Relaxed structures from a DFT study of interstitial H near the interface of SiO2 on Si(110)

They can include metastable forms and reference structures, such as a clean host or a free molecule. Learned potentials proposed many of the starting structures, and made any amorphous part.

A periodic cell (H7O73Si152, charge -1), relaxed in r2SCAN:
232
Lattice="10.8886 0 0 0 11.5491 0 -0.1241 0.8352 31.0585" pbc="T T T"
Si 1.536 4.109 0.547
Si 1.54 0.345 0.647
Si 7.934 2.164 0.612
Si 2.871 6.068 0.644
Si 7.973 6.096 0.631
Si 1.436 7.919 0.65
Si 2.738 9.882 0.695
Si 8.13 9.921 0.653
Si 6.664 0.192 0.795
Si 2.939 2.228 0.786
Si 6.71 8.058 0.838
Si 6.692 4.145 0.851
Si 9.515 2.205 2.423
Si 0.038 4.126 2.438
Si 9.534 6.056 2.444
Si 0.022 0.3 2.496
Si 0.006 7.977 2.539
Si 9.533 9.916 2.554
Si 5.391 0.248 2.744
Si 4.094 6.062 2.666
Si 4.022 9.89 2.678
Si 4.1 2.213 2.792
Si 5.423 4.139 2.784
Si 5.422 8.007 2.772
Si 8.199 2.202 4.441
Si 1.309 0.285 4.501
Si 1.31 4.132 4.465
Si 2.674 6.055 4.53
Si 8.209 6.053 4.455
Si 1.313 7.974 4.516
Si 8.205 9.905 4.522
Si 6.838 0.272 4.571
Si 2.659 2.207 4.605
Si 6.856 4.133 4.597
Si 6.849 7.98 4.603
Si 2.659 9.903 4.565
Si -0.017 0.278 6.45
Si 9.515 2.2 6.409
Si -0.019 4.129 6.418
Si 4.07 6.048 6.443
Si 9.517 6.055 6.424
Si 5.44 0.279 6.471
Si 4.071 2.205 6.486
Si 5.446 4.128 6.483
Si -0.014 7.974 6.462
Si 5.44 7.974 6.488
Si 4.069 9.902 6.462
Si 9.521 9.9 6.468
Si 8.148 2.2 8.344
Si 1.355 0.274 8.375
Si 6.785 0.274 8.398
Si 2.714 2.201 8.403
Si 1.349 4.124 8.351
Si 6.788 4.125 8.406
Si 2.717 6.047 8.374
Si 8.146 6.052 8.354
Si 1.357 7.972 8.383
Si 6.782 7.973 8.418
Si 2.719 9.898 8.399
Si 8.146 9.897 8.386
Si 4.064 2.196 10.329
Si 9.51 2.194 10.27
Si -0.019 4.125 10.276
Si 5.427 4.122 10.327
Si 4.067 6.048 10.307
Si 9.509 6.051 10.278
Si -0.007 7.971 10.313
Si 5.43 7.972 10.348
Si 4.066 9.894 10.338
Si 9.515 9.892 10.305
Si -0.014 11.818 10.298
Si 5.426 11.819 10.323
Si 2.686 2.192 12.236
Si 8.147 2.189 12.197
Si 1.335 4.126 12.208
Si 6.791 4.12 12.242
Si 2.703 6.048 12.225
Si 8.152 6.049 12.209
Si 8.164 9.89 12.236
Si 1.334 11.809 12.237
Si 6.792 11.805 12.237
Si 1.339 7.972 12.259
Si 6.789 7.978 12.278
Si 2.705 9.894 12.271
Si 4.069 2.173 14.135
Si 9.522 2.183 14.101
Si -0.023 4.114 14.132
Si 4.082 6.06 14.134
Si 9.503 6.051 14.132
Si 5.412 4.104 14.156
Si -0.017 7.969 14.199
Si 5.42 7.985 14.213
Si 4.039 9.895 14.228
Si 9.499 9.883 14.179
Si -0.02 11.806 14.167
Si 5.423 11.813 14.156
Si 8.211 2.19 16.034
Si 1.454 4.093 15.969
Si 8.075 6.04 16.001
Si 2.709 6.055 16.028
Si 2.768 2.15 16.078
Si 6.782 4.084 16.064
Si 8.08 9.895 16.069
Si 1.317 11.834 16.114
Si 6.783 11.844 16.072
Si 1.294 7.958 16.172
Si 6.706 7.977 16.198
Si 2.672 9.887 16.186
Si 9.497 5.921 17.83
Si 9.628 2.315 17.941
Si 0.173 4.177 17.876
Si 4.118 2.166 18.024
Si 5.447 4.099 18.018
Si 4.021 5.974 17.964
Si 10.673 7.947 18.027
Si 9.4 9.945 17.989
Si 5.464 11.785 18.024
Si -0.06 11.802 18.051
Si 5.283 7.921 18.163
Si 3.995 9.962 18.174
O 8.573 2.744 19.138
O 8.587 5.493 19.147
H 3.211 2.178 19.211
O 1.001 4.317 19.311
O 3.073 5.947 19.305
O 6.358 4.124 19.399
O 8.516 10.069 19.382
O 0.861 11.591 19.398
O 6.433 11.699 19.353
O 6.086 7.627 19.587
O 3.13 10.275 19.554
Si 7.942 4.12 19.73
Si 1.906 5.318 20.222
Si 0.276 7.905 20.315
Si 7.405 10.812 20.297
Si 1.765 10.649 20.366
O 1.027 6.544 20.802
O 1.06 9.252 20.759
H 9.839 7.932 20.958
Si 6.071 8.131 21.126
O 6.597 9.665 21.096
O 8.266 4.088 21.283
O 8.056 11.825 21.367
O 2.535 4.508 21.451
O 1.947 11.46 21.733
O 4.572 8.137 21.753
O 6.955 7.145 22.076
O 3.096 2.092 22.351
O 4.974 3.944 22.376
Si 3.374 3.673 22.529
Si 8.727 4.566 22.741
O 6.602 1.958 22.849
O 9.173 6.131 22.78
Si 7.697 0.774 22.872
Si 2.095 0.97 22.947
O 9.98 3.693 23.231
Si 8.081 7.238 23.267
O 0.724 1.678 23.436
Si 6.088 3.372 23.425
Si 4.383 8.296 23.365
O 8.365 8.831 23.416
O 9.05 1.253 23.582
O 7.382 4.327 23.628
O 3.148 9.255 23.716
O 7.039 11.121 23.684
Si 10.224 2.273 23.983
O 4.062 6.834 24.001
O 5.769 8.883 23.952
O 2.935 4.037 24.051
O 2.721 11.76 24.229
Si 7.179 9.63 24.253
O 0.782 10.125 24.618
O 7.834 6.812 24.83
H 0.297 9.329 24.843
Si 2.389 10.255 24.752
O 5.328 3.261 24.858
Si 3.875 3.788 25.361
O 10.146 2.545 25.583
Si 3.603 6.699 25.558
O 2.003 6.965 25.676
O 7.515 9.653 25.806
O 10.297 7.208 25.932
O 9.124 4.904 26.116
O 3.984 5.223 26.109
Si 8.829 6.497 26.077
O 3.211 2.676 26.305
O 2.888 9.992 26.264
O 4.401 7.836 26.361
H 6.829 12.146 26.43
Si 9.48 3.455 26.746
Si 0.808 7.082 26.757
O 5.358 10.311 26.854
Si 6.966 10.77 26.935
Si 4.156 9.309 27.025
H 8.647 11.06 27.056
O 8.126 2.84 27.393
O 8.141 7.036 27.428
O 1.327 1.331 27.628
Si 2.613 2.286 27.747
O 0.847 5.805 27.723
O 1.045 8.352 27.707
O 10.477 3.606 28.015
O 9.689 9.429 28.431
O 2.178 3.664 28.496
O 9.813 12.152 28.502
O 3.718 1.504 28.636
Si 0.791 4.485 28.625
O 3.906 8.942 28.595
O 7.18 10.58 28.585
O 7.342 4.97 28.711
Si 8.818 10.813 28.663
Si 7.447 3.373 28.763
Si 7.423 6.567 28.785
Si 0.484 12.171 28.824
O 5.934 2.835 28.859
O 5.927 7.174 28.891
Si 0.329 9.229 28.857
O 1.075 10.665 28.981
Si 4.749 8.018 29.617
Si 4.795 2.068 29.693
O 8.311 2.953 30.084
O 8.322 6.967 30.09
O 0.728 1.412 30.227
O 0.557 4.861 30.184
O 0.461 8.523 30.315
O 3.716 6.996 30.362
O 8.926 10.834 30.388
O 5.487 0.907 30.573
H 3.544 10.727 30.605
O 4.011 3.071 30.701
O 5.428 8.966 30.729
H 5.589 5.051 30.796

A periodic cell (H7O73Si152, charge -1), relaxed in r2SCAN:
232
Lattice="10.8886 0 0 0 11.5491 0 -0.1241 0.8352 31.0585" pbc="T T T"
Si 1.478 0.274 0.342
Si 1.522 4.06 0.526
Si 7.926 2.136 0.631
Si 2.694 9.834 0.626
Si 2.88 2.142 0.716
Si 2.863 6.007 0.692
Si 7.948 6.056 0.654
Si 1.434 7.848 0.651
Si 6.629 0.18 0.835
Si 6.664 4.104 0.848
Si 6.654 7.989 0.901
Si 8.033 9.867 0.876
Si 0.037 0.263 2.363
Si 9.509 2.157 2.421
Si 0.024 4.082 2.426
Si 9.518 6.01 2.448
Si 10.872 7.935 2.533
Si 3.946 9.858 2.648
Si 9.544 9.895 2.643
Si 4.055 5.995 2.71
Si 5.322 0.211 2.752
Si 4.014 2.159 2.759
Si 5.376 4.07 2.771
Si 5.331 7.963 2.792
Si 1.267 0.253 4.435
Si 8.179 2.16 4.433
Si 8.169 6.012 4.442
Si 1.272 4.093 4.468
Si 1.286 7.939 4.513
Si 6.8 0.242 4.564
Si 2.618 2.169 4.6
Si 6.823 4.082 4.579
Si 2.632 6.011 4.557
Si 6.813 7.947 4.588
Si 2.619 9.877 4.554
Si 8.172 9.877 4.563
Si 10.848 0.249 6.412
Si 9.485 2.166 6.406
Si 10.832 4.098 6.416
Si 9.48 6.025 6.413
Si 4.039 9.876 6.448
Si 5.412 0.252 6.468
Si 4.041 2.176 6.476
Si 5.421 4.095 6.474
Si 4.047 6.018 6.451
Si 5.413 7.948 6.482
Si 10.842 7.944 6.456
Si 9.495 9.875 6.491
Si 1.331 0.252 8.347
Si 8.125 2.176 8.342
Si 1.323 4.103 8.344
Si 8.12 6.031 8.348
Si 6.76 0.253 8.394
Si 2.69 2.18 8.394
Si 6.765 4.101 8.398
Si 2.696 6.025 8.378
Si 1.334 7.949 8.375
Si 6.757 7.954 8.413
Si 2.696 9.877 8.388
Si 8.123 9.877 8.4
Si 4.043 2.183 10.32
Si 9.494 2.179 10.264
Si -0.037 4.111 10.272
Si 5.409 4.107 10.322
Si 4.049 6.033 10.308
Si 9.49 6.038 10.268
Si -0.024 7.956 10.307
Si 5.41 7.959 10.346
Si 4.045 9.88 10.329
Si 9.5 9.878 10.307
Si -0.029 11.804 10.282
Si 5.405 11.806 10.318
Si 2.672 2.186 12.231
Si 8.135 2.182 12.192
Si 1.321 4.12 12.204
Si 6.779 4.113 12.236
Si 2.692 6.041 12.227
Si 8.138 6.043 12.198
Si 8.151 9.884 12.234
Si 1.321 11.803 12.225
Si 6.779 11.799 12.227
Si 1.327 7.964 12.251
Si 6.776 7.972 12.274
Si 2.691 9.887 12.265
Si 4.062 2.175 14.127
Si 9.513 2.185 14.095
Si -0.031 4.116 14.13
Si 4.077 6.06 14.135
Si 9.493 6.053 14.117
Si 5.413 11.814 14.145
Si 5.408 4.105 14.156
Si -0.024 7.968 14.191
Si 5.413 7.987 14.214
Si 4.031 9.896 14.22
Si 9.492 9.883 14.171
Si -0.028 11.808 14.161
Si 8.207 2.198 16.029
Si 1.452 4.102 15.967
Si 8.072 6.05 15.987
Si 2.713 6.061 16.034
Si 2.766 2.16 16.073
Si 6.779 4.093 16.067
Si 8.076 9.902 16.057
Si 1.316 11.844 16.108
Si 6.78 11.851 16.056
Si 1.297 7.964 16.161
Si 6.701 7.985 16.203
Si 2.667 9.896 16.178
Si 9.502 5.943 17.808
Si 9.628 2.332 17.933
Si 0.174 4.194 17.875
Si 4.118 2.18 18.018
Si 5.452 4.112 18.03
Si 4.023 5.987 17.977
Si 10.683 7.965 18.016
Si 9.414 9.96 17.961
Si -0.056 11.823 18.048
Si 5.46 11.798 18.003
Si 5.277 7.941 18.177
Si 3.987 9.981 18.168
O 8.572 2.769 19.127
O 8.567 5.527 19.109
H 3.211 2.182 19.206
O 0.997 4.338 19.314
O 3.077 5.955 19.322
O 8.524 10.077 19.35
O 6.439 11.716 19.325
O 6.363 4.138 19.415
O 0.856 11.619 19.404
O 3.13 10.31 19.55
O 6.063 7.673 19.616
Si 7.954 4.152 19.716
Si 1.896 5.34 20.23
Si 0.276 7.938 20.31
Si 7.432 10.847 20.259
Si 1.768 10.681 20.369
O 1.017 6.571 20.796
O 1.065 9.281 20.757
H 9.835 7.972 20.941
Si 6.08 8.202 21.145
O 6.646 9.718 21.103
O 8.342 4.15 21.256
O 8.107 11.882 21.294
O 2.51 4.54 21.476
O 1.959 11.491 21.74
O 4.593 8.277 21.795
O 6.944 7.218 22.114
O 3.124 2.128 22.345
O 4.979 4.01 22.343
Si 3.386 3.713 22.532
O 6.645 2.046 22.739
Si 8.768 4.641 22.719
Si 7.734 0.859 22.782
O 9.187 6.211 22.781
Si 2.122 1.01 22.948
O 10.018 3.772 23.233
Si 8.089 7.301 23.288
O 0.753 1.73 23.431
Si 6.121 3.439 23.359
Si 4.407 8.4 23.407
O 8.373 8.898 23.432
O 9.08 1.325 23.508
O 7.404 4.402 23.575
O 7.055 11.22 23.605
O 3.143 9.313 23.78
Si 10.249 2.335 23.956
O 4.12 6.91 23.99
O 5.779 9.013 24.032
O 2.987 4.061 24.069
Si 7.215 9.751 24.218
O 2.756 11.815 24.236
O 5.4 3.285 24.805
O 7.826 6.867 24.843
O 0.8 10.07 24.753
Si 2.392 10.327 24.806
Si 3.969 3.827 25.356
Si 3.626 6.722 25.529
O 10.126 2.557 25.558
O 2.021 6.911 25.633
H 0.361 10.375 25.574
O 7.602 9.914 25.776
O 10.288 7.14 25.929
O 9.04 4.883 26.109
O 4.099 5.274 26.074
Si 8.81 6.484 26.084
O 2.915 10.099 26.324
O 3.375 2.739 26.354
O 4.367 7.886 26.356
H 6.805 12.242 26.431
Si 9.471 3.454 26.738
Si 0.819 7.046 26.706
Si 6.826 10.848 26.872
O 5.336 10.287 27.004
Si 4.089 9.301 27.09
H 0.253 11.085 27.061
O 1.424 1.387 27.449
O 8.146 2.798 27.41
O 8.121 7.039 27.435
O 1.058 8.326 27.644
Si 2.676 2.315 27.745
O 0.885 5.791 27.703
O 10.492 3.615 27.977
O 7.481 10.705 28.337
Si 0.518 11.906 28.364
O 2.216 3.679 28.507
O 3.75 1.487 28.639
Si 0.811 4.471 28.608
O 3.863 8.88 28.64
O 9.736 9.388 28.556
O 9.751 12.061 28.571
O 7.394 4.94 28.72
Si 7.476 3.341 28.781
Si 7.408 6.539 28.788
O 5.957 2.819 28.871
O 5.888 7.104 28.862
Si 0.418 9.143 28.875
Si 8.947 10.739 28.988
O 1.182 10.545 29.107
Si 4.752 7.963 29.639
Si 4.82 2.041 29.701
O 0.807 1.294 29.892
O 8.32 2.912 30.109
O 8.266 6.981 30.105
O 0.543 4.853 30.162
O 0.521 8.352 30.294
O 3.755 6.967 30.443
O 5.532 0.861 30.551
H 3.592 10.597 30.621
O 8.844 10.697 30.599
O 4.043 3.028 30.726
O 5.519 8.949 30.662
H 5.589 5.015 30.771

A periodic cell (H7O73Si152, charge -1), relaxed in r2SCAN:
232
Lattice="10.8886 0 0 0 11.5491 0 -0.1241 0.8352 31.0585" pbc="T T T"
Si 1.52 0.303 0.627
Si 7.926 2.194 0.611
Si 1.481 4.064 0.565
Si 2.801 6.013 0.696
Si 8.025 5.996 0.669
Si 1.417 7.895 0.652
Si 6.705 7.953 0.747
Si 2.736 9.849 0.7
Si 8.039 9.892 0.728
Si 6.656 0.221 0.787
Si 2.901 2.197 0.8
Si 6.646 4.129 0.901
Si 9.486 2.184 2.433
Si 10.877 0.273 2.477
Si 0.004 4.093 2.46
Si 9.513 6.026 2.508
Si 10.865 7.953 2.539
Si 9.499 9.885 2.58
Si 5.364 0.233 2.728
Si 4.066 6.04 2.687
Si 5.435 7.963 2.722
Si 4.028 9.851 2.672
Si 4.054 2.18 2.81
Si 5.37 4.104 2.811
Si 8.172 2.177 4.446
Si 1.283 0.249 4.487
Si 1.292 4.108 4.472
Si 2.649 6.037 4.545
Si 8.182 6.027 4.49
Si 1.294 7.958 4.513
Si 8.172 9.881 4.539
Si 6.809 0.251 4.562
Si 2.623 2.175 4.62
Si 6.826 4.106 4.607
Si 6.821 7.952 4.59
Si 2.651 9.878 4.556
Si 10.851 0.252 6.442
Si 9.497 2.178 6.407
Si 10.85 4.108 6.421
Si 9.498 6.034 6.442
Si 5.419 0.258 6.467
Si 4.048 2.182 6.491
Si 5.421 4.105 6.491
Si 4.049 6.029 6.451
Si 5.417 7.955 6.481
Si 10.854 7.956 6.46
Si 4.049 9.882 6.461
Si 9.498 9.879 6.475
Si 8.133 2.183 8.342
Si 1.337 0.256 8.368
Si 6.769 0.258 8.391
Si 2.696 2.183 8.406
Si 1.333 4.107 8.35
Si 6.771 4.107 8.409
Si 2.7 6.031 8.378
Si 8.128 6.036 8.364
Si 1.34 7.956 8.379
Si 6.763 7.957 8.411
Si 2.702 9.882 8.396
Si 8.127 9.88 8.388
Si 4.05 2.183 10.328
Si 9.498 2.181 10.266
Si -0.033 4.112 10.273
Si 5.413 4.109 10.329
Si 4.054 6.035 10.307
Si 9.496 6.039 10.28
Si -0.021 7.958 10.308
Si 5.415 7.96 10.343
Si 4.052 9.882 10.333
Si 9.502 9.879 10.299
Si -0.028 11.805 10.293
Si 5.412 11.807 10.316
Si 2.675 2.183 12.234
Si 8.138 2.18 12.191
Si 1.324 4.118 12.202
Si 6.782 4.111 12.241
Si 2.694 6.039 12.224
Si 8.142 6.041 12.206
Si 8.154 9.881 12.227
Si 1.323 11.801 12.23
Si 6.783 11.796 12.225
Si 1.33 7.962 12.251
Si 6.779 7.97 12.271
Si 2.694 9.886 12.266
Si 4.064 2.169 14.128
Si 9.515 2.178 14.093
Si -0.031 4.11 14.124
Si 9.496 6.047 14.123
Si 4.078 6.054 14.129
Si 5.415 11.807 14.14
Si 5.408 4.099 14.156
Si -0.022 7.963 14.19
Si 5.412 7.982 14.206
Si 4.032 9.89 14.22
Si 9.495 9.877 14.164
Si -0.026 11.802 14.163
Si 8.203 2.186 16.022
Si 1.455 4.092 15.955
Si 8.067 6.041 15.988
Si 2.714 6.051 16.026
Si 8.075 9.892 16.046
Si 2.768 2.151 16.073
Si 6.778 4.083 16.065
Si 1.319 11.835 16.107
Si 6.778 11.84 16.051
Si 1.301 7.954 16.156
Si 6.698 7.977 16.191
Si 2.67 9.886 16.179
Si 9.497 5.929 17.805
Si 9.624 2.315 17.923
Si 0.165 4.178 17.852
Si 9.416 9.942 17.947
Si 4.119 2.171 18.018
Si 5.454 4.102 18.028
Si 4.024 5.975 17.968
Si 10.684 7.947 18.006
Si -0.057 11.807 18.041
Si 5.457 11.786 17.998
Si 5.28 7.928 18.163
Si 3.987 9.968 18.171
O 8.572 2.752 19.119
O 8.582 5.509 19.119
H 3.213 2.17 19.207
O 0.988 4.323 19.289
O 3.072 5.943 19.308
O 8.525 10.054 19.335
O 6.443 11.703 19.314
O 6.367 4.13 19.41
O 0.849 11.596 19.4
O 6.09 7.648 19.588
O 3.127 10.293 19.553
Si 7.957 4.133 19.716
Si 1.89 5.317 20.207
Si 7.436 10.828 20.242
Si 0.274 7.912 20.297
Si 1.759 10.658 20.366
O 1.017 6.547 20.789
O 1.062 9.254 20.752
H 9.834 7.945 20.933
Si 6.106 8.17 21.118
O 6.645 9.697 21.079
O 8.336 4.113 21.257
O 8.119 11.865 21.271
O 2.499 4.489 21.436
O 1.934 11.464 21.741
O 4.62 8.205 21.773
O 6.989 7.2 22.081
O 4.962 3.964 22.313
O 3.1 2.088 22.369
Si 3.369 3.678 22.506
O 6.643 2.018 22.722
Si 8.754 4.603 22.725
Si 7.725 0.826 22.76
O 9.203 6.167 22.767
Si 2.087 0.973 22.958
Si 6.102 3.405 23.339
O 9.983 3.716 23.252
Si 8.116 7.271 23.272
Si 4.44 8.328 23.385
O 8.41 8.873 23.426
O 9.056 1.264 23.528
O 0.725 1.693 23.454
O 7.019 11.167 23.531
O 7.374 4.381 23.565
O 3.188 9.261 23.746
Si 10.214 2.285 23.985
O 2.962 4.069 24.029
O 4.134 6.848 23.984
O 5.812 8.938 24.005
Si 7.223 9.72 24.182
O 2.703 11.754 24.244
O 0.798 10.073 24.649
O 5.358 3.236 24.774
O 7.856 6.84 24.819
H 0.345 9.246 24.831
Si 2.401 10.246 24.77
Si 3.929 3.792 25.314
Si 3.66 6.68 25.534
O 10.085 2.503 25.585
O 2.058 6.924 25.66
O 7.574 9.951 25.738
O 10.346 7.159 25.844
O 9.145 4.891 26.062
O 4.071 5.214 26.073
Si 8.852 6.487 26.07
H 6.56 12.247 26.212
O 3.269 2.681 26.259
O 4.436 7.839 26.329
O 2.92 10.001 26.284
Si 9.454 3.459 26.747
Si 0.827 7.036 26.705
Si 6.754 10.911 26.778
Si 4.099 9.229 27.091
O 5.339 10.231 27.078
O 8.105 2.889 27.434
O 8.228 7.093 27.392
O 1.427 1.319 27.573
O 1.037 8.335 27.631
Si 2.685 2.316 27.709
O 0.854 5.796 27.712
O 10.51 3.574 27.974
O 7.536 11.014 28.179
O 9.741 9.489 28.432
O 9.921 12.074 28.356
O 2.203 3.67 28.457
O 3.806 1.558 28.593
Si 0.799 4.468 28.605
O 7.457 5.145 28.63
O 3.804 8.787 28.616
Si 0.595 12.14 28.747
Si 7.454 3.582 28.772
Si 0.396 9.207 28.814
Si 8.969 10.849 28.85
O 5.929 3.029 28.906
O 5.771 6.893 28.922
Si 7.483 6.858 28.861
O 1.171 10.631 28.909
H 7.492 8.36 29.172
Si 4.682 7.834 29.619
Si 4.837 2.158 29.684
O 8.299 3.054 30.092
O 0.736 1.345 30.177
O 0.567 4.816 30.168
O 8.516 6.641 30.236
O 0.493 8.523 30.276
O 3.602 6.893 30.397
O 5.552 0.959 30.505
O 8.88 10.898 30.462
H 3.546 10.703 30.61
O 3.978 3.055 30.726
O 5.361 8.841 30.7
H 5.586 5.048 30.813

A periodic cell (H7O73Si152, net moment 1 μB), relaxed in r2SCAN:
232
Lattice="10.8886 0 0 0 11.5491 0 -0.1241 0.8352 31.0585" pbc="T T T"
Si 1.514 0.305 0.612
Si 7.937 2.186 0.603
Si 1.471 4.061 0.551
Si 1.41 7.896 0.642
Si 2.802 6.006 0.687
Si 8.035 5.991 0.668
Si 6.69 7.959 0.743
Si 2.738 9.845 0.689
Si 8.051 9.891 0.717
Si 6.641 0.221 0.783
Si 2.905 2.193 0.789
Si 6.635 4.13 0.887
Si 9.481 2.186 2.432
Si -0.006 0.268 2.471
Si 0.007 4.087 2.454
Si 9.51 6.03 2.513
Si 10.872 7.948 2.538
Si 9.495 9.888 2.577
Si 5.363 0.227 2.729
Si 4.059 6.045 2.681
Si 5.438 7.959 2.724
Si 4.018 9.853 2.667
Si 4.047 2.185 2.805
Si 5.375 4.099 2.806
Si 8.172 2.172 4.444
Si 1.281 0.25 4.483
Si 1.289 4.11 4.468
Si 2.653 6.03 4.546
Si 8.184 6.023 4.493
Si 1.292 7.958 4.514
Si 8.173 9.876 4.538
Si 6.805 0.252 4.563
Si 2.626 2.169 4.621
Si 6.822 4.109 4.609
Si 6.817 7.954 4.595
Si 2.654 9.87 4.559
Si 10.853 0.246 6.442
Si 9.495 2.178 6.406
Si 10.852 4.102 6.421
Si 9.497 6.034 6.446
Si 5.419 0.254 6.471
Si 4.046 2.182 6.495
Si 5.422 4.101 6.495
Si 4.047 6.03 6.456
Si 10.856 7.95 6.463
Si 5.417 7.951 6.487
Si 4.047 9.883 6.466
Si 9.497 9.88 6.475
Si 8.136 2.177 8.345
Si 1.334 0.257 8.372
Si 6.769 0.257 8.394
Si 2.696 2.179 8.411
Si 1.331 4.107 8.354
Si 6.77 4.106 8.413
Si 2.699 6.027 8.383
Si 8.13 6.03 8.369
Si 1.338 7.957 8.386
Si 6.763 7.957 8.416
Si 2.701 9.878 8.402
Si 8.129 9.875 8.392
Si 4.05 2.182 10.332
Si 9.497 2.181 10.271
Si -0.033 4.108 10.278
Si 5.415 4.104 10.335
Si 4.053 6.034 10.312
Si 9.495 6.038 10.286
Si -0.021 7.955 10.316
Si 5.416 7.956 10.349
Si 4.051 9.882 10.339
Si 9.501 9.879 10.305
Si -0.028 11.801 10.299
Si 5.414 11.803 10.321
Si 2.676 2.18 12.24
Si 8.137 2.177 12.197
Si 1.325 4.117 12.207
Si 6.782 4.111 12.247
Si 2.694 6.036 12.229
Si 8.141 6.038 12.212
Si 8.154 9.879 12.234
Si 1.323 11.8 12.236
Si 6.783 11.796 12.231
Si 1.33 7.962 12.257
Si 6.779 7.969 12.277
Si 2.694 9.883 12.272
Si 4.064 2.168 14.134
Si 9.515 2.178 14.098
Si -0.031 4.108 14.129
Si 9.495 6.046 14.128
Si 4.079 6.054 14.134
Si 5.414 11.806 14.146
Si 5.407 4.097 14.162
Si -0.022 7.961 14.196
Si 5.412 7.98 14.211
Si 4.031 9.89 14.226
Si 9.495 9.877 14.17
Si -0.026 11.801 14.168
Si 8.203 2.186 16.027
Si 1.454 4.092 15.959
Si 8.066 6.04 15.99
Si 2.714 6.051 16.03
Si 2.767 2.15 16.078
Si 6.777 4.083 16.071
Si 8.075 9.891 16.05
Si 1.318 11.835 16.112
Si 6.778 11.84 16.055
Si 1.3 7.954 16.162
Si 6.699 7.978 16.194
Si 2.668 9.886 16.184
Si 9.496 5.931 17.809
Si 9.624 2.316 17.93
Si 0.164 4.18 17.857
Si 4.116 2.171 18.024
Si 5.451 4.102 18.036
Si 4.023 5.977 17.973
Si 10.684 7.947 18.012
Si 9.416 9.942 17.952
Si -0.058 11.807 18.048
Si 5.456 11.787 18.002
Si 5.281 7.929 18.166
Si 3.987 9.967 18.174
O 8.568 2.754 19.119
O 8.577 5.511 19.117
H 3.207 2.168 19.209
O 0.989 4.325 19.29
O 3.065 5.953 19.306
O 8.522 10.053 19.335
O 6.445 11.704 19.313
O 6.365 4.131 19.415
O 0.852 11.595 19.402
O 6.094 7.651 19.586
O 3.125 10.29 19.553
Si 7.956 4.135 19.719
Si 1.889 5.32 20.21
Si 7.436 10.83 20.244
Si 0.274 7.914 20.306
Si 1.761 10.658 20.371
O 1.014 6.547 20.794
O 1.061 9.256 20.759
H 9.83 7.947 20.934
Si 6.106 8.172 21.118
O 6.643 9.699 21.081
O 8.342 4.117 21.258
O 8.12 11.867 21.27
O 2.506 4.491 21.433
O 1.941 11.467 21.742
O 4.618 8.206 21.769
O 6.988 7.201 22.081
O 4.968 3.971 22.314
O 3.11 2.092 22.369
Si 3.375 3.681 22.503
O 6.647 2.022 22.723
Si 8.76 4.608 22.725
Si 7.728 0.831 22.759
O 9.206 6.172 22.77
Si 2.095 0.978 22.957
Si 6.108 3.411 23.339
O 9.991 3.724 23.252
Si 8.115 7.274 23.271
Si 4.438 8.331 23.38
O 8.409 8.876 23.429
O 9.063 1.269 23.522
O 0.733 1.699 23.452
O 7.024 11.174 23.534
O 7.382 4.384 23.568
O 3.182 9.259 23.744
Si 10.221 2.289 23.978
O 2.966 4.074 24.026
O 4.138 6.852 23.983
O 5.807 8.946 24.003
Si 7.22 9.725 24.18
O 2.708 11.758 24.245
O 0.795 10.082 24.647
O 5.364 3.244 24.776
O 7.85 6.842 24.818
H 0.347 9.241 24.764
Si 2.398 10.25 24.762
Si 3.933 3.798 25.309
Si 3.66 6.683 25.529
O 10.088 2.503 25.581
O 2.058 6.93 25.655
O 7.564 9.952 25.74
O 10.342 7.159 25.844
O 9.142 4.892 26.064
O 4.068 5.218 26.075
Si 8.848 6.488 26.063
H 6.545 12.251 26.209
O 3.273 2.686 26.256
O 4.435 7.84 26.334
O 2.913 10.003 26.28
Si 9.457 3.458 26.737
Si 0.827 7.036 26.696
Si 6.743 10.915 26.773
Si 4.092 9.232 27.084
O 5.332 10.234 27.091
O 8.107 2.893 27.433
O 8.222 7.089 27.389
O 1.433 1.313 27.567
O 1.032 8.331 27.632
Si 2.687 2.315 27.699
O 0.86 5.795 27.706
O 10.51 3.571 27.969
O 7.529 11.023 28.176
O 9.921 12.076 28.342
O 9.732 9.488 28.439
O 2.203 3.662 28.462
O 3.807 1.556 28.589
Si 0.801 4.465 28.592
O 3.795 8.789 28.614
O 7.463 5.147 28.66
Si 0.595 12.137 28.733
Si 7.461 3.582 28.768
Si 0.39 9.204 28.807
Si 8.964 10.856 28.834
O 5.939 3.026 28.914
O 5.768 6.889 28.922
Si 7.478 6.862 28.851
O 1.164 10.628 28.915
H 7.48 8.364 29.168
Si 4.674 7.833 29.604
Si 4.838 2.153 29.674
O 8.31 3.053 30.092
O 0.73 1.341 30.17
O 0.563 4.812 30.159
O 8.52 6.672 30.236
O 0.488 8.517 30.274
O 3.598 6.891 30.391
O 5.546 0.95 30.502
O 8.876 10.919 30.453
H 3.55 10.711 30.602
O 3.986 3.052 30.725
O 5.352 8.832 30.699
H 5.576 5.036 30.799
